Relaxed structures from a DFT study of these cases, among others:
- the reaction Zr(acac)3* + F* + Hacac(g) → Zr(acac)4* + HF(g) at a top Zr atom (originally bonded to 6 F) on β-ZrF4(-111)
- the reaction Zr(acac)4* → Zr vacancy + Zr(acac)4(g) at a top Zr atom (originally bonded to 6 F) on β-ZrF4(-111)
- the reaction Zr* + 4 F* → Zr vacancy + ZrF4(g) at a top Zr atom (originally bonded to 6 F) on β-ZrF4(-111)
- the reaction Zr* + 4 F* + 4 Hacac(g) → Zr vacancy + Zr(acac)4(g) + 4 HF(g) at a top Zr atom (originally bonded to 6 F) on β-ZrF4(-111)
- the etch reaction ZrF4(s) + 4 Hacac(g) → Zr(acac)4(g) + 4 HF(g) of bulk ZrF4 (C2/c)
- the reaction Zr(acac)3* + F* + Sn(acac)2(g) → Zr(acac)4* + SnF(acac)(g) at a top Zr atom (originally bonded to 6 F) on β-ZrF4(-111)
- the reaction Zr* + 4 F* + 4 Sn(acac)2(g) → Zr vacancy + Zr(acac)4(g) + 4 SnF(acac)(g) at a top Zr atom (originally bonded to 6 F) on β-ZrF4(-111)
- a top Zr atom (originally bonded to 6 F) carrying 3 acac (the surface has 3 F fewer) on β-ZrF4(-111)

They can include metastable forms and reference structures, such as a clean host or a free molecule. Learned potentials proposed many of the starting structures, and made any amorphous part.

A slab (C20F104H28O8Zr27), relaxed in r2SCAN+rVV10 with the first 40 atoms held:
187
Lattice="12.5928 0 0 -5.6259 14.2797 0 0 0 30" pbc="T T F"
F 6.562 5.092 6
F 6.148 13.282 6.018
F -0.37 8.184 6.238
F 1.135 10.67 6.421
F 6.27 8.835 6.526
F -0.159 4.394 6.559
F 0.443 13.901 6.705
F 3.51 0.959 6.776
F 0.489 1.557 6.794
F 4.364 11.042 6.801
F -3.847 11.376 6.829
F 8.179 2.036 6.931
F 2.119 6.652 6.933
F -2.265 6.295 7.135
F 5.268 2.695 7.272
Zr 12.093 0.12 7.498
Zr 0.02 9.569 7.461
F -1.667 10.677 7.642
F 10.385 1.208 7.726
Zr 5.885 4.556 7.659
F 4.163 5.598 7.713
Zr 5.387 9.849 7.846
Zr 4.942 0.502 7.925
Zr -1.109 5.087 8.024
F 9.955 3.728 8.215
F 3.912 8.376 8.154
F -2.123 13.208 8.306
F -4.617 13.315 8.34
F 6.993 10.913 8.529
F 7.528 3.866 8.616
F 1.436 8.527 8.563
Zr -3.421 11.593 8.655
F 5.202 13.104 8.728
Zr 8.681 2.07 8.759
F 0.542 6.084 8.799
Zr 2.582 6.747 8.757
F -1.248 8.412 8.835
F 6.688 1.378 8.873
F 6.454 6.139 8.859
F 0.396 10.797 9.154
F -0.199 3.629 9.297
F 6.233 8.574 9.35
F 0.114 13.351 9.377
F 8.832 0.108 9.484
F -0.301 0.818 9.515
F 4.798 3.979 9.475
F -3.387 9.634 9.457
F 4.461 10.863 9.557
F 4.153 1.496 9.658
F 2.515 4.817 9.715
F 1.807 2.158 9.817
F -1.942 6.093 9.774
F 4.321 6.801 10.089
F 10.386 2.245 10.181
F 8.294 7.3 10.165
F -1.743 11.562 10.178
F 2.217 12.14 10.17
Zr -2.397 7.998 10.449
Zr 4.132 12.738 10.385
Zr 3.401 3.122 10.74
Zr 6.224 7.103 10.741
F -4.264 12.081 10.677
Zr -0.12 2.323 10.83
F 7.908 2.568 10.839
F 1.896 7.339 10.777
Zr 0.195 11.91 10.8
F -0.461 8.046 11.137
F 6.766 5.137 11.224
F 6.021 12.959 11.161
F 0.975 9.974 11.439
F 5.477 2.914 11.472
F -0.899 4.129 11.743
F 5.771 8.973 11.65
F -0.376 13.728 11.734
F 0.714 0.569 11.815
F 1.428 3.257 11.827
F -2.551 9.354 11.926
F 3.754 14.13 11.907
F 4.089 11.395 11.969
F 3.458 1.65 12.232
F 3.559 4.607 12.16
F -2.463 6.713 12.15
F 9.076 4.327 12.27
F 3.279 8.944 12.256
F 11.283 1.703 12.42
F 7.497 7.299 12.419
F -2.93 13.548 12.375
Zr 7.122 3.53 12.469
F 5.024 6.627 12.475
Zr 1.149 8.189 12.476
F -0.908 11.343 12.495
F 1.511 12.191 12.493
Zr -4.922 12.905 12.51
F -0.011 6.462 12.965
F 6.377 11.309 13.108
Zr 4.836 9.854 13.246
F -3.723 11.226 13.179
Zr -1.737 5.079 13.319
F 2.461 6.754 13.277
Zr 4.328 0.092 13.446
F 8.179 2.032 13.434
F 5.753 1.479 13.507
F -0.622 8.867 13.606
F 5.732 13.771 13.582
Zr 9.917 0.903 13.733
F 5.49 4.101 13.664
F 1.711 9.746 13.931
F 7.579 5.13 13.952
Zr -2.026 10.39 13.973
F 10.344 3.165 14.07
Zr 4.023 5.549 14.077
F -3.397 8.687 14.24
F 6.599 8.948 14.162
F 2.939 13.665 14.294
F 3.744 11.254 14.412
F -1.943 12.629 14.41
F 0.381 13.444 14.422
F 2.929 3.833 14.494
Zr 7.754 7.188 14.473
Zr 1.707 11.831 14.515
O -4.572 13.442 14.488
F 9.644 6.205 14.606
F 4.196 8.812 14.711
F 5.727 6.578 14.779
F 3.472 1.176 14.876
F -0.623 4.909 14.855
F -0.13 10.987 14.936
H 7.597 11.098 15.381
F 10.135 1.03 15.615
H 7.382 1.341 15.649
O 3.028 6.7 15.616
C -5.163 13.235 15.613
H 5.968 11.703 15.744
O 1.221 1.903 15.816
F -2.515 10.452 15.817
C 7.036 11.827 15.957
O 4.544 4.666 16.069
Zr 3.102 2.77 16.381
F 7.76 7.291 16.377
F 1.979 11.969 16.405
C 0.348 1.32 16.535
C -5.539 14.225 16.512
O 5.119 2.175 16.587
H 0.414 6.526 16.596
C 7.189 1.086 16.692
C 3.457 7.151 16.721
H 1.867 8.578 16.714
O 1.729 4.352 16.814
H 7.653 0.131 16.924
C 5.712 1.079 16.891
H -0.778 3.046 16.979
H 7.178 11.639 17.021
H 6.97 4.492 17.063
C 5.052 5.354 17.061
H 3.441 9.201 17.219
H 7.637 1.875 17.301
C 2.762 8.347 17.287
H -2.747 12.293 17.328
H 6.402 13.874 17.303
H -0.713 5.449 17.366
C 4.548 6.587 17.407
C -0.571 14.232 17.369
O 2.915 0.937 17.494
C -0.413 2.165 17.512
C 0.214 6.004 17.532
H 0.007 13.337 17.55
C -1.94 14.216 17.658
C 6.196 4.746 17.792
C 1.314 5.031 17.802
H 11.344 1.631 17.956
C -2.564 12.96 18.177
H 0.263 2.508 18.302
H 5.888 3.81 18.261
H 4.957 7.105 18.263
H 2.52 8.201 18.341
O 3.455 3.287 18.44
H 0.072 6.705 18.352
H 6.603 5.434 18.529
H -3.513 13.181 18.664
H -1.893 12.432 18.854
C 1.84 4.875 19.092
C 2.913 4.025 19.333
H 1.442 5.469 19.902
H 4.567 4.322 20.624
C 3.542 3.948 20.69
H 3.606 2.903 21
H 2.998 4.525 21.434

A slab (C20F104H28O8Zr27), relaxed in r2SCAN+rVV10 with the first 40 atoms held:
187
Lattice="12.5928 0 0 -5.6259 14.2797 0 0 0 30" pbc="T T F"
F 6.562 5.092 6
F 6.148 13.282 6.018
F -0.37 8.184 6.238
F 1.135 10.67 6.421
F 6.27 8.835 6.526
F -0.159 4.394 6.559
F 0.443 13.901 6.705
F 3.51 0.959 6.776
F 0.489 1.557 6.794
F 4.364 11.042 6.801
F -3.847 11.376 6.829
F 8.179 2.036 6.931
F 2.119 6.652 6.933
F -2.265 6.295 7.135
F 5.268 2.695 7.272
Zr 12.093 0.12 7.498
Zr 0.02 9.569 7.461
F -1.667 10.677 7.642
F 10.385 1.208 7.726
Zr 5.885 4.556 7.659
F 4.163 5.598 7.713
Zr 5.387 9.849 7.846
Zr 4.942 0.502 7.925
Zr -1.109 5.087 8.024
F 9.955 3.728 8.215
F 3.912 8.376 8.154
F -2.123 13.208 8.306
F -4.617 13.315 8.34
F 6.993 10.913 8.529
F 7.528 3.866 8.616
F 1.436 8.527 8.563
Zr -3.421 11.593 8.655
F 5.202 13.104 8.728
Zr 8.681 2.07 8.759
F 0.542 6.084 8.799
Zr 2.582 6.747 8.757
F -1.248 8.412 8.835
F 6.688 1.378 8.873
F 6.454 6.139 8.859
F 0.396 10.797 9.154
F -0.221 3.587 9.288
F 6.23 8.55 9.331
F -3.427 9.619 9.394
F 0.101 13.361 9.376
F 8.845 0.112 9.492
F -0.323 0.834 9.53
F 4.779 3.986 9.451
F 4.432 10.837 9.547
F 4.132 1.513 9.663
F 2.483 4.793 9.658
F -1.961 6.091 9.778
F 1.771 2.134 9.902
F 4.315 6.787 10.082
F 8.279 7.289 10.123
F 10.363 2.231 10.243
F -1.741 11.556 10.177
F 2.203 12.142 10.166
Zr -2.44 8.033 10.389
Zr 4.13 12.698 10.363
F -4.244 12.097 10.626
Zr 6.23 7.068 10.734
Zr 3.381 3.165 10.755
F 1.875 7.287 10.793
Zr 0.187 11.928 10.804
Zr -0.158 2.325 10.881
F 7.86 2.528 10.936
F 6.003 12.937 11.135
F -0.501 7.894 11.161
F 6.776 5.11 11.318
F 0.899 9.945 11.379
F 5.413 2.978 11.456
F -0.887 4.203 11.646
F 5.745 8.991 11.588
F -2.5 9.411 11.82
F -0.272 13.739 11.766
F 0.572 0.601 11.9
F 1.392 3.275 11.872
F 3.693 14.059 11.91
F 3.56 4.729 12.034
F 4.11 11.384 11.972
F -2.645 6.839 12.098
F 3.187 9.004 12.155
F 3.493 1.735 12.349
F 9.187 4.252 12.291
F -2.906 13.642 12.331
F 7.466 7.344 12.411
Zr 1.11 8.229 12.441
F 5.034 6.727 12.456
F -0.869 11.332 12.496
F 1.558 12.102 12.508
Zr -4.916 12.866 12.51
F 11.149 1.893 12.642
Zr 7.024 3.408 12.581
Zr -1.83 5.228 13.109
F -0.14 6.387 13.137
F -3.712 11.211 13.066
F 6.378 11.233 13.094
Zr 4.826 9.783 13.206
F 6.034 1.62 13.365
F 2.314 6.857 13.38
Zr 4.336 0.136 13.469
F 5.774 13.675 13.532
F 8.47 2.175 13.598
F -0.665 8.86 13.556
Zr 9.903 0.676 13.737
F 5.429 4.196 13.702
F 7.653 5.089 13.918
F 1.637 9.689 13.922
Zr -2.069 10.395 13.946
Zr 3.992 5.747 14.048
F 9.144 8.725 14.117
F 6.526 8.913 14.198
F -1.932 12.609 14.319
F -4.526 13.322 14.322
F 2.895 4.267 14.437
F 4.137 8.387 14.385
F 3.693 11.035 14.429
F 0.42 13.449 14.396
F 2.977 13.522 14.402
F -1.533 4.003 14.531
Zr 7.752 7.176 14.476
Zr 1.647 11.753 14.537
H 1.563 2.641 14.609
F 9.701 6.297 14.552
F 5.835 6.46 14.888
F -0.17 10.964 14.97
F 3.828 1.008 15.062
H 0.986 1.048 15.151
H -0.111 2.422 15.209
C 0.93 2.127 15.324
F 10.368 1.144 15.511
F -2.549 10.406 15.775
O 3.352 6.354 15.903
H 2.495 8.73 16.077
H 7.851 1.465 16.254
F 7.895 7.39 16.354
F 2.02 11.817 16.406
C 1.38 2.381 16.719
C 3.719 7.157 16.84
O 2.521 2.936 16.894
H -2.838 12.742 16.915
C 2.908 8.397 17.025
H 2.497 14.187 17.077
C 7.725 0.913 17.189
O 4.775 4.544 17.378
C 6.276 0.925 17.548
H 3.485 9.197 17.488
H 0.448 13.088 17.513
H -0.413 1.597 17.558
O 5.764 2.094 17.687
C 4.794 6.871 17.671
H 2.073 8.159 17.692
H -1.558 11.85 17.74
C -0.067 14.024 17.671
C 0.562 2.003 17.788
C 5.343 5.59 17.83
C -2.208 12.718 17.809
H 8.296 1.457 17.944
H 7.356 4.977 17.91
C -1.453 14.003 17.881
O 3.479 0.764 18.096
H 5.205 7.675 18.266
Zr 3.93 2.839 18.406
C 6.621 5.416 18.589
H -2.873 12.634 18.669
H 7.014 6.356 18.968
C 0.936 2.159 19.119
H 6.479 4.704 19.405
O 2.074 2.595 19.504
H 11.622 1.435 19.838
O 3.897 4.455 19.837
C -0.024 1.813 20.218
O 4.735 1.94 20.212
H -0.205 2.702 20.827
H 0.434 1.068 20.872
C 3.846 4.506 21.109
H 2.409 6.041 21.349
H 4.065 6.612 21.277
C 4.623 2.209 21.448
C 3.427 5.824 21.682
C 4.171 3.437 21.943
H 6.041 0.791 22.147
H 4.376 0.253 22.219
C 5.027 1.114 22.388
H 3.464 5.84 22.769
H 4.114 3.578 23.012
H 4.973 1.414 23.432
